Relaxed crystal structures

PbTe23S11O80(SO4) (P1), relaxed in r2SCAN+rVV10:
{"group": "P1", "cell": {"a": 8.865, "b": 20.869, "c": 9.241, "alpha": 90.15, "beta": 90.56, "gamma": 90.34}, "sites": [["Pb", "1a", 0.1967, 0.0667, 0.0056], ["Te", "1a", 0.2075, 0.0576, 0.4959], ["Te", "1a", 0.1976, 0.3948, 0], ["Te", "1a", 0.1982, 0.3962, 0.4984], ["Te", "1a", 0.1997, 0.7269, 0.0021], ["Te", "1a", 0.1999, 0.7263, 0.5017], ["Te", "1a", 0.7956, 0.0524, 0.9997], ["Te", "1a", 0.8049, 0.0567, 0.5038], ["Te", "1a", 0.7976, 0.3914, 0.0012], ["Te", "1a", 0.7989, 0.3896, 0.4968], ["Te", "1a", 0.8002, 0.7252, 0.0017], ["Te", "1a", 0.8003, 0.7249, 0.501], ["Te", "1a", 0.2957, 0.2753, 0.2504], ["Te", "1a", 0.2935, 0.2779, 0.7442], ["Te", "1a", 0.2984, 0.6077, 0.2506], ["Te", "1a", 0.2984, 0.6077, 0.7514], ["Te", "1a", 0.2976, 0.9434, 0.254], ["Te", "1a", 0.3015, 0.9432, 0.7506], ["Te", "1a", 0.6982, 0.2712, 0.2464], ["Te", "1a", 0.6947, 0.2714, 0.7516], ["Te", "1a", 0.698, 0.6061, 0.2505], ["Te", "1a", 0.6986, 0.6062, 0.7505], ["Te", "1a", 0.6957, 0.9379, 0.2515], ["Te", "1a", 0.7003, 0.9351, 0.7468], ["S", "1a", 0.9956, 0.1632, 0.2072], ["S", "1a", 0.015, 0.1582, 0.7207], ["S", "1a", 0.9937, 0.4929, 0.2129], ["S", "1a", 0.9935, 0.4922, 0.7114], ["S", "1a", 1.0015, 0.825, 0.2151], ["S", "1a", 1.0014, 0.8255, 0.7146], ["S", "1a", 0.4983, 0.1746, 0.4622], ["S", "1a", 0.4694, 0.1694, 0.9519], ["S", "1a", 0.4974, 0.5055, 0.4613], ["S", "1a", 0.4974, 0.5057, 0.9622], ["S", "1a", 0.5006, 0.8361, 0.4622], ["S", "1a", 0.4987, 0.8406, 0.9649], ["O", "1a", 0.9848, 0.0264, 0.0626], ["O", "1a", 0.0066, 0.0292, 0.5431], ["O", "1a", -0.0015, 0.3631, 0.0452], ["O", "1a", 0.0001, 0.3625, 0.5447], ["O", "1a", 0.0004, 0.6959, 0.048], ["O", "1a", 0.0009, 0.6956, 0.5487], ["O", "1a", 0.4997, 0.3029, 0.2881], ["O", "1a", 0.4976, 0.302, 0.7996], ["O", "1a", 0.4994, 0.636, 0.2978], ["O", "1a", 0.4997, 0.6361, 0.798], ["O", "1a", 0.5013, 0.9656, 0.3109], ["O", "1a", 0.5059, 0.9694, 0.7901], ["O", "1a", 0.0015, 0.1162, 0.3246], ["O", "1a", 0.0284, 0.1073, 0.8355], ["O", "1a", 0.9933, 0.4441, 0.3281], ["O", "1a", 0.9971, 0.4435, 0.8265], ["O", "1a", 1.002, 0.7755, 0.3287], ["O", "1a", 1.001, 0.7769, 0.8303], ["O", "1a", 0.4812, 0.2107, 0.0792], ["O", "1a", 0.5005, 0.2246, 0.5759], ["O", "1a", 0.4975, 0.554, 0.0789], ["O", "1a", 0.4979, 0.5533, 0.5787], ["O", "1a", 0.5039, 0.8904, 0.0785], ["O", "1a", 0.5008, 0.883, 0.582], ["O", "1a", 0.9951, 0.2295, 0.2606], ["O", "1a", 0.0132, 0.2224, 0.7831], ["O", "1a", 0.9913, 0.5581, 0.2692], ["O", "1a", 0.9919, 0.5574, 0.7673], ["O", "1a", 1.0027, 0.8898, 0.2731], ["O", "1a", 1.0007, 0.8908, 0.7704], ["O", "1a", 0.4406, 0.1008, 0.9928], ["O", "1a", 0.4988, 0.1099, 0.5207], ["O", "1a", 0.4964, 0.4401, 0.0173], ["O", "1a", 0.4953, 0.4396, 0.5148], ["O", "1a", 0.4985, 0.7758, 0.0236], ["O", "1a", 0.5059, 0.7699, 0.5147], ["O", "1a", 0.1378, 0.1576, 0.1171], ["O", "1a", 0.1424, 0.152, 0.6198], ["O", "1a", 0.132, 0.4846, 0.1242], ["O", "1a", 0.1305, 0.4846, 0.6193], ["O", "1a", 0.138, 0.8162, 0.1229], ["O", "1a", 0.1385, 0.8164, 0.6243], ["O", "1a", 0.8608, 0.152, 0.1147], ["O", "1a", 0.869, 0.1459, 0.645], ["O", "1a", 0.8567, 0.4824, 0.1192], ["O", "1a", 0.8552, 0.4809, 0.6206], ["O", "1a", 0.8628, 0.8158, 0.1233], ["O", "1a", 0.8631, 0.8156, 0.6227], ["O", "1a", 0.3599, 0.1838, 0.3716], ["O", "1a", 0.3352, 0.1866, 0.8618], ["O", "1a", 0.3597, 0.5154, 0.3694], ["O", "1a", 0.3596, 0.5152, 0.8704], ["O", "1a", 0.3632, 0.8449, 0.3724], ["O", "1a", 0.36, 0.8502, 0.8757], ["O", "1a", 0.6357, 0.1829, 0.3706], ["O", "1a", 0.6093, 0.1725, 0.8679], ["O", "1a", 0.6353, 0.5146, 0.3718], ["O", "1a", 0.6352, 0.5149, 0.8728], ["O", "1a", 0.6394, 0.8475, 0.3731], ["O", "1a", 0.6352, 0.8477, 0.8711], ["O", "1a", 0.2415, 0.3049, 0.4368], ["O", "1a", 0.236, 0.3053, 0.9321], ["O", "1a", 0.2367, 0.6352, 0.4367], ["O", "1a", 0.2367, 0.6354, 0.9372], ["O", "1a", 0.2418, 0.9659, 0.4482], ["O", "1a", 0.2484, 0.9727, 0.9352], ["O", "1a", 0.7646, 0.2986, 0.4326], ["O", "1a", 0.7591, 0.2991, 0.9379], ["O", "1a", 0.7627, 0.6338, 0.437], ["O", "1a", 0.7636, 0.6341, 0.9369], ["O", "1a", 0.7689, 0.9681, 0.4352], ["O", "1a", 0.7635, 0.9629, 0.9344], ["O", "1a", 0.2658, 0.032, 0.2133], ["O", "1a", 0.27, 0.0337, 0.6868], ["O", "1a", 0.2608, 0.3659, 0.186], ["O", "1a", 0.265, 0.3696, 0.6851], ["O", "1a", 0.2642, 0.6982, 0.1879], ["O", "1a", 0.2644, 0.6981, 0.6881], ["O", "1a", 0.711, 0.0294, 0.1804], ["O", "1a", 0.7465, 0.0271, 0.6877], ["O", "1a", 0.7399, 0.3626, 0.1873], ["O", "1a", 0.7369, 0.3594, 0.6828], ["O", "1a", 0.7374, 0.6966, 0.1869], ["O", "1a", 0.7385, 0.6965, 0.687]]}

PbTe23S11O80(SO4) (P1), relaxed in r2SCAN+rVV10:
{"group": "P1", "cell": {"a": 8.801, "b": 21.273, "c": 9.219, "alpha": 90.02, "beta": 89.8, "gamma": 89.74}, "sites": [["Pb", "1a", 0.2091, 0.0855, 0.9284], ["Te", "1a", 0.1978, 0.0566, 0.4759], ["Te", "1a", 0.2015, 0.3933, 0.0002], ["Te", "1a", 0.2017, 0.3952, 0.497], ["Te", "1a", 0.1984, 0.722, -0.0014], ["Te", "1a", 0.1978, 0.7232, 0.5006], ["Te", "1a", 0.8074, 0.0612, 0.0091], ["Te", "1a", 0.7996, 0.058, 0.4996], ["Te", "1a", 0.7995, 0.3933, 0.0015], ["Te", "1a", 0.8003, 0.3946, 0.4984], ["Te", "1a", 0.7973, 0.7224, -0.0025], ["Te", "1a", 0.7965, 0.7239, 0.5017], ["Te", "1a", 0.3024, 0.2754, 0.2535], ["Te", "1a", 0.3012, 0.279, 0.7443], ["Te", "1a", 0.2982, 0.6058, 0.2498], ["Te", "1a", 0.2981, 0.6051, 0.7489], ["Te", "1a", 0.3026, 0.9286, 0.2102], ["Te", "1a", 0.3112, 0.9303, 0.7353], ["Te", "1a", 0.703, 0.2751, 0.254], ["Te", "1a", 0.7029, 0.2782, 0.7467], ["Te", "1a", 0.7005, 0.6065, 0.2495], ["Te", "1a", 0.6996, 0.6054, 0.7494], ["Te", "1a", 0.7006, 0.9426, 0.2482], ["Te", "1a", 0.7077, 0.9419, 0.7574], ["S", "1a", 0.0064, 0.1585, 0.2203], ["S", "1a", 0.9945, 0.168, 0.6966], ["S", "1a", -0.0004, 0.4932, 0.2119], ["S", "1a", -0.0001, 0.4918, 0.7129], ["S", "1a", -0.0073, 0.8194, 0.2146], ["S", "1a", -0.0027, 0.8229, 0.713], ["S", "1a", 0.503, 0.1759, 0.4633], ["S", "1a", 0.5041, 0.1832, 0.9695], ["S", "1a", 0.5, 0.5076, 0.4625], ["S", "1a", 0.4996, 0.5079, 0.9621], ["S", "1a", 0.4944, 0.8417, 0.4634], ["S", "1a", 0.5075, 0.832, 0.9562], ["O", "1a", 1.0023, 0.0353, 0.0347], ["O", "1a", 0.0024, 0.0285, 0.5455], ["O", "1a", 0.0008, 0.3659, 0.054], ["O", "1a", 0.0015, 0.3667, 0.5466], ["O", "1a", -0.0015, 0.6932, 0.0472], ["O", "1a", -0.0029, 0.6954, 0.5532], ["O", "1a", 0.5019, 0.3036, 0.3079], ["O", "1a", 0.501, 0.3076, 0.7959], ["O", "1a", 0.4986, 0.6343, 0.3006], ["O", "1a", 0.4981, 0.6338, 0.7984], ["O", "1a", 0.4886, 0.966, 0.2784], ["O", "1a", 0.4986, 0.9646, 0.7994], ["O", "1a", 0.0083, 0.106, 0.3292], ["O", "1a", 0.9767, 0.1357, 0.8374], ["O", "1a", -0.0002, 0.4459, 0.3289], ["O", "1a", 0.0008, 0.4433, 0.8271], ["O", "1a", -0.0057, 0.7701, 0.3279], ["O", "1a", -0.0015, 0.7755, 0.8295], ["O", "1a", 0.5038, 0.2348, 0.0777], ["O", "1a", 0.5026, 0.2224, 0.5815], ["O", "1a", 0.4994, 0.5561, 0.077], ["O", "1a", 0.4989, 0.5555, 0.5784], ["O", "1a", 0.5001, 0.8758, 0.0819], ["O", "1a", 0.4981, 0.8919, 0.5778], ["O", "1a", 0.9988, 0.2198, 0.2908], ["O", "1a", 0.9963, 0.2363, 0.7162], ["O", "1a", -0.001, 0.5575, 0.2676], ["O", "1a", -0.0007, 0.5555, 0.7712], ["O", "1a", -0.0079, 0.8826, 0.2741], ["O", "1a", -0.0021, 0.8872, 0.7682], ["O", "1a", 0.4963, 0.1215, 0.0357], ["O", "1a", 0.5055, 0.1113, 0.5155], ["O", "1a", 0.5002, 0.4441, 0.0193], ["O", "1a", 0.5, 0.4436, 0.5194], ["O", "1a", 0.5081, 0.7666, 0.0045], ["O", "1a", 0.4923, 0.7791, 0.5265], ["O", "1a", 0.1447, 0.1538, 0.1305], ["O", "1a", 0.1402, 0.1469, 0.63], ["O", "1a", 0.139, 0.4837, 0.1215], ["O", "1a", 0.1388, 0.4835, 0.6205], ["O", "1a", 0.1322, 0.8107, 0.1227], ["O", "1a", 0.1363, 0.8133, 0.621], ["O", "1a", 0.8645, 0.1498, 0.1334], ["O", "1a", 0.8624, 0.1511, 0.6032], ["O", "1a", 0.861, 0.4839, 0.1216], ["O", "1a", 0.8613, 0.4834, 0.6216], ["O", "1a", 0.8548, 0.8108, 0.123], ["O", "1a", 0.8589, 0.8137, 0.6221], ["O", "1a", 0.3634, 0.1857, 0.3734], ["O", "1a", 0.3657, 0.192, 0.8759], ["O", "1a", 0.3614, 0.5167, 0.3714], ["O", "1a", 0.3607, 0.5166, 0.8709], ["O", "1a", 0.3526, 0.8519, 0.3777], ["O", "1a", 0.3709, 0.8423, 0.8636], ["O", "1a", 0.6407, 0.1863, 0.3703], ["O", "1a", 0.6423, 0.189, 0.8778], ["O", "1a", 0.6391, 0.5166, 0.3719], ["O", "1a", 0.6382, 0.5165, 0.8698], ["O", "1a", 0.6312, 0.85, 0.3721], ["O", "1a", 0.6475, 0.8459, 0.8729], ["O", "1a", 0.2356, 0.305, 0.4375], ["O", "1a", 0.2283, 0.3048, 0.9295], ["O", "1a", 0.2305, 0.634, 0.4349], ["O", "1a", 0.2326, 0.6331, 0.9349], ["O", "1a", 0.2028, 0.9841, 0.3462], ["O", "1a", 0.226, 0.9586, 0.9295], ["O", "1a", 0.7677, 0.3048, 0.4383], ["O", "1a", 0.772, 0.3047, 0.9319], ["O", "1a", 0.7658, 0.6348, 0.4346], ["O", "1a", 0.7633, 0.6328, 0.9353], ["O", "1a", 0.7511, 0.9683, 0.4393], ["O", "1a", 0.7571, 0.969, 0.9437], ["O", "1a", 0.3285, 0.9878, 0.0363], ["O", "1a", 0.2797, 0.0146, 0.6442], ["O", "1a", 0.2706, 0.3646, 0.1836], ["O", "1a", 0.2669, 0.368, 0.6834], ["O", "1a", 0.2657, 0.6951, 0.1841], ["O", "1a", 0.2644, 0.6951, 0.6852], ["O", "1a", 0.7365, 0.0306, 0.1963], ["O", "1a", 0.7407, 0.0306, 0.6892], ["O", "1a", 0.7319, 0.365, 0.1855], ["O", "1a", 0.7373, 0.3672, 0.6854], ["O", "1a", 0.7311, 0.6952, 0.1837], ["O", "1a", 0.7302, 0.6955, 0.6864]]}
